Relaxed surfaces of Co5Fe4 (I4/mmm)

Miller indices refer to the conventional cell with roughly a = 2.8 Å, c = 25.4 Å. A slab's termination, or an adsorbate's site, needn't be the most stable one. Unless it was free, the lattice is the bulk crystal's, which may come from another functional.

A (102) slab (40 Co and 32 Fe atoms, net moment 168.8 μB), relaxed in r2SCAN+rVV10:
72
Lattice="2.8224 0 0 0 26.0251 0 0 0 25.0068" pbc="T T F"
Co 0 22.044 7.182
Fe 1.411 3.247 7.322
Fe 0 10.412 7.451
Co 1.411 17.653 7.642
Co 0 24.78 7.789
Co 1.411 6.025 7.942
Fe 0 13.181 8.022
Fe 1.411 20.366 8.13
Co 0 1.581 8.322
Co 1.411 8.754 8.459
Fe 0 15.947 8.558
Fe 1.411 23.127 8.727
Co 0 4.34 8.882
Co 1.411 11.51 9.036
Co 0 18.685 9.213
Fe 1.411 25.869 9.315
Fe 0 7.046 9.505
Co 1.411 14.241 9.647
Co 0 21.415 9.848
Fe 1.411 2.602 9.97
Fe 0 9.778 10.116
Co 1.411 16.969 10.278
Co 0 24.182 10.471
Co 1.411 5.37 10.624
Fe 0 12.562 10.749
Fe 1.411 19.732 10.906
Co 0 0.911 11.05
Co 1.411 8.118 11.221
Fe 0 15.327 11.353
Fe 1.411 22.504 11.506
Co 0 3.67 11.647
Co 1.411 10.873 11.799
Co 0 18.074 11.968
Fe 1.411 25.264 12.113
Fe 0 6.42 12.281
Co 1.411 13.626 12.415
Co 0 20.82 12.592
Fe 1.411 2.001 12.725
Fe 0 9.182 12.894
Co 1.411 16.372 13.038
Co 0 23.573 13.208
Co 1.411 4.752 13.36
Fe 0 11.942 13.501
Fe 1.411 19.119 13.654
Co 0 0.304 13.785
Co 1.411 7.51 13.957
Fe 0 14.714 14.101
Fe 1.411 21.885 14.258
Co 0 3.051 14.383
Co 1.411 10.264 14.536
Co 0 17.477 14.729
Fe 1.411 24.669 14.891
Fe 0 5.819 15.036
Co 1.411 13.031 15.159
Co 0 20.205 15.36
Fe 1.411 1.376 15.502
Fe 0 8.577 15.692
Co 1.411 15.761 15.794
Co 0 22.937 15.971
Co 1.411 4.081 16.125
Fe 0 11.32 16.28
Fe 1.411 18.5 16.448
Co 0 25.693 16.548
Co 1.411 6.841 16.685
Fe 0 14.08 16.877
Fe 1.411 21.265 16.985
Co 0 2.396 17.065
Co 1.411 9.666 17.218
Co 0 16.793 17.365
Fe 1.411 24.034 17.556
Fe 0 5.174 17.685
Co 1.411 12.403 17.825

A (1 0 17) slab (40 Co and 32 Fe atoms, net moment 165.5 μB), relaxed in r2SCAN+rVV10:
72
Lattice="2.8224 0 0 -1.4112 27.1457 0 0 0 28.0551" pbc="T T F"
Co 0 9.317 7.197
Fe 1.411 11.171 7.723
Co 0 6.854 8.446
Co 0 13.058 8.377
Fe 1.411 14.976 8.905
Fe 1.411 8.666 8.964
Co 0 10.594 9.627
Co 0 16.838 9.574
Co 0 4.338 9.708
Fe 1.411 18.746 10.072
Fe 1.411 6.163 10.214
Fe 1.411 12.491 10.2
Co 0 20.634 10.681
Co 0 14.382 10.82
Co 0 8.103 10.911
Co 0 1.81 11.006
Fe 1.411 22.563 11.134
Fe 1.411 16.288 11.415
Fe 1.411 3.663 11.482
Fe 1.411 9.988 11.498
Co 0 24.467 11.796
Co 0 18.18 11.994
Co 0 11.893 12.117
Co 0 5.6 12.173
Co 1.411 26.401 12.236
Fe 1.411 20.106 12.518
Fe 1.411 13.802 12.734
Fe 1.411 1.17 12.77
Fe 1.411 7.485 12.762
Co 0 22.004 13.053
Co 0 15.69 13.325
Co 0 9.397 13.393
Co 0 3.097 13.45
Co 1.411 23.912 13.616
Fe 1.411 17.601 13.948
Fe 1.411 4.985 14.034
Fe 1.411 11.309 14.022
Fe 0 25.839 14.107
Co 0 19.528 14.439
Co 0 13.197 14.605
Co 0 0.604 14.73
Co 0 6.897 14.662
Co 1.411 21.436 15.002
Fe 1.411 2.493 15.321
Fe 1.411 8.81 15.293
Fe 1.411 15.124 15.285
Fe 0 23.334 15.537
Co 0 17.039 15.819
Co 0 4.401 15.938
Co 0 10.695 15.882
Co 1.411 25.26 16.061
Co 1.411 18.973 16.259
Fe 1.411 0.006 16.64
Fe 1.411 6.306 16.557
Fe 1.411 12.631 16.573
Fe 0 20.876 16.921
Co 0 14.484 17.049
Co 0 8.191 17.145
Co 0 1.912 17.235
Co 1.411 22.806 17.374
Fe 1.411 10.131 17.841
Fe 1.411 3.803 17.855
Fe 0 24.693 17.983
Co 0 11.956 18.347
Co 0 5.7 18.428
Co 1.411 26.602 18.481
Fe 1.411 1.318 19.15
Fe 1.411 7.628 19.092
Co 0 9.44 19.609
Co 0 3.236 19.679
Fe 1.411 5.123 20.332
Co 0 6.977 20.858

A (1 1 10) slab (35 Co and 28 Fe atoms, net moment 146.9 μB), relaxed in r2SCAN+rVV10:
63
Lattice="3.9914 0 0 0 16.1534 0 0 0 24.9419" pbc="T T F"
Fe 0 11.183 7.182
Fe 1.996 14.548 7.372
Co 0 1.759 7.548
Co 1.996 5.345 7.706
Co 0 8.773 7.859
Co 1.996 12.203 8.032
Co 0 15.667 8.204
Fe 1.996 2.961 8.322
Fe 0 6.411 8.524
Fe 1.996 9.871 8.587
Fe 0 13.337 8.727
Co 1.996 0.64 8.931
Co 0 4.071 9.121
Co 1.996 7.544 9.303
Co 0 10.988 9.515
Co 1.996 14.419 9.685
Fe 0 1.713 9.844
Fe 1.996 5.183 10.003
Fe 0 8.648 10.184
Fe 1.996 12.101 10.406
Co 0 15.538 10.584
Co 1.996 2.84 10.728
Co 0 6.291 10.913
Co 1.996 9.745 11.073
Co 0 13.187 11.241
Fe 1.996 0.479 11.407
Fe 0 3.946 11.581
Fe 1.996 7.411 11.762
Fe 0 10.869 11.955
Co 1.996 14.314 12.122
Co 0 1.61 12.301
Co 1.996 5.058 12.471
Co 0 8.506 12.641
Co 1.996 11.955 12.82
Fe 0 15.4 12.987
Fe 1.996 2.705 13.18
Fe 0 6.17 13.361
Fe 1.996 9.637 13.535
Co 0 13.082 13.701
Co 1.996 0.37 13.869
Co 0 3.824 14.028
Co 1.996 7.276 14.214
Co 0 10.732 14.358
Fe 1.996 14.168 14.536
Fe 0 1.468 14.758
Fe 1.996 4.932 14.939
Fe 0 8.403 15.098
Co 1.996 11.851 15.257
Co 0 15.281 15.427
Co 1.996 2.572 15.639
Co 0 6.045 15.821
Co 1.996 9.476 16.01
Fe 0 12.933 16.215
Fe 1.996 0.244 16.354
Fe 0 3.704 16.418
Fe 1.996 7.155 16.62
Co 0 10.602 16.738
Co 1.996 14.066 16.91
Co 0 1.343 17.082
Co 1.996 4.771 17.236
Co 0 8.357 17.394
Fe 1.996 11.721 17.57
Fe 0 15.087 17.76

A (1 1 14) slab (40 Co and 32 Fe atoms, net moment 168.2 μB), relaxed in r2SCAN+rVV10 with the first 28 atoms held:
72
Lattice="3.9914 0 0 0 18.8818 0 0 0 24.7085" pbc="T T F"
Fe 0 3.594 10.34
Co 1.996 11.827 10.494
Co 0 1.163 10.633
Co 1.996 9.381 10.771
Fe 0 17.613 10.925
Fe 1.996 6.981 11.098
Co 0 15.194 11.231
Co 1.996 4.537 11.377
Fe 0 12.75 11.51
Fe 1.996 2.118 11.683
Co 0 10.35 11.837
Co 1.996 18.568 11.975
Co 0 7.904 12.114
Fe 1.996 16.137 12.268
Fe 0 5.504 12.441
Co 1.996 13.717 12.574
Co 0 3.061 12.72
Fe 1.996 11.274 12.853
Fe 0 0.641 13.025
Co 1.996 8.874 13.18
Co 0 17.092 13.318
Co 1.996 6.428 13.456
Fe 0 14.66 13.611
Fe 1.996 4.028 13.783
Co 0 12.241 13.916
Co 1.996 1.584 14.062
Fe 0 9.797 14.195
Fe 1.996 18.046 14.368
Fe 0 11.442 7.194
Co 1.996 0.758 7.333
Co 0 8.987 7.49
Fe 1.996 17.135 7.579
Fe 0 6.498 7.734
Co 1.996 14.683 7.88
Co 0 4.059 8.062
Co 1.996 12.325 8.199
Fe 0 1.651 8.317
Fe 1.996 9.929 8.356
Co 0 18.123 8.53
Co 1.996 7.492 8.67
Fe 0 15.713 8.763
Fe 1.996 5.077 8.937
Co 0 13.33 9.105
Co 1.996 2.658 9.272
Co 0 10.865 9.45
Fe 1.996 0.216 9.567
Fe 0 8.458 9.744
Co 1.996 16.669 9.885
Co 0 6.019 10.038
Fe 1.996 14.239 10.171
Co 0 7.396 14.532
Co 1.996 15.611 14.657
Co 0 4.97 14.766
Fe 1.996 13.173 14.96
Fe 0 2.549 15.136
Co 1.996 10.753 15.241
Co 0 0.097 15.435
Fe 1.996 8.283 15.639
Fe 0 16.558 15.77
Co 1.996 5.902 15.904
Co 0 14.14 16.025
Co 1.996 3.498 16.16
Fe 0 11.705 16.343
Fe 1.996 1.11 16.386
Co 0 9.324 16.502
Co 1.996 17.568 16.64
Fe 0 6.945 16.853
Co 0 4.45 16.998
Fe 1.996 15.138 16.971
Co 1.996 12.632 17.208
Co 0 2.042 17.39
Fe 1.996 10.177 17.516

A (1 1 14) slab (40 Co and 32 Fe atoms, net moment 168.3 μB), relaxed in r2SCAN+rVV10 with the first 28 atoms held:
72
Lattice="3.9914 0 0 0 18.8818 0 0 0 24.748" pbc="T T F"
Co 0 7.397 10.361
Co 1.996 15.615 10.5
Co 0 4.951 10.638
Fe 1.996 13.184 10.792
Fe 0 2.551 10.965
Co 1.996 10.764 11.098
Co 0 0.108 11.244
Fe 1.996 8.321 11.377
Fe 0 16.57 11.55
Co 1.996 5.921 11.704
Co 0 14.138 11.842
Co 1.996 3.475 11.981
Fe 0 11.707 12.135
Fe 1.996 1.074 12.307
Co 0 9.288 12.441
Co 1.996 17.513 12.587
Fe 0 6.844 12.72
Fe 1.996 15.093 12.892
Co 0 4.444 13.047
Co 1.996 12.662 13.185
Co 0 1.998 13.323
Fe 1.996 10.231 13.478
Fe 0 18.48 13.65
Co 1.996 7.811 13.783
Co 0 16.036 13.929
Fe 1.996 5.368 14.062
Fe 0 13.617 14.235
Co 1.996 2.967 14.389
Co 0 15.222 7.203
Co 1.996 4.538 7.348
Fe 0 12.714 7.447
Fe 1.996 2.076 7.612
Co 0 10.305 7.769
Co 1.996 18.519 7.911
Co 0 7.888 8.112
Fe 1.996 16.109 8.184
Fe 0 5.465 8.329
Co 1.996 13.701 8.404
Co 0 3.055 8.549
Fe 1.996 11.283 8.625
Fe 0 0.644 8.795
Co 1.996 8.866 8.991
Co 0 17.111 9.147
Co 1.996 6.459 9.226
Fe 0 14.671 9.433
Fe 1.996 4.033 9.605
Co 0 12.242 9.757
Co 1.996 1.589 9.907
Fe 0 9.807 10.033
Fe 1.996 18.054 10.191
Co 0 11.181 14.534
Co 1.996 0.539 14.639
Fe 0 8.746 14.831
Fe 1.996 16.992 14.994
Co 0 6.324 15.111
Co 1.996 14.557 15.265
Fe 0 3.847 15.506
Fe 1.996 12.1 15.679
Co 0 1.467 15.763
Co 1.996 9.699 15.898
Co 0 17.938 16.035
Fe 1.996 7.272 16.212
Co 1.996 4.893 16.369
Fe 0 15.525 16.378
Co 0 13.125 16.531
Fe 1.996 2.511 16.715
Co 1.996 0.022 16.872
Fe 0 10.742 16.868
Co 0 8.215 17.077
Co 1.996 16.477 17.259
Fe 0 5.743 17.385
Fe 1.996 14.023 17.54
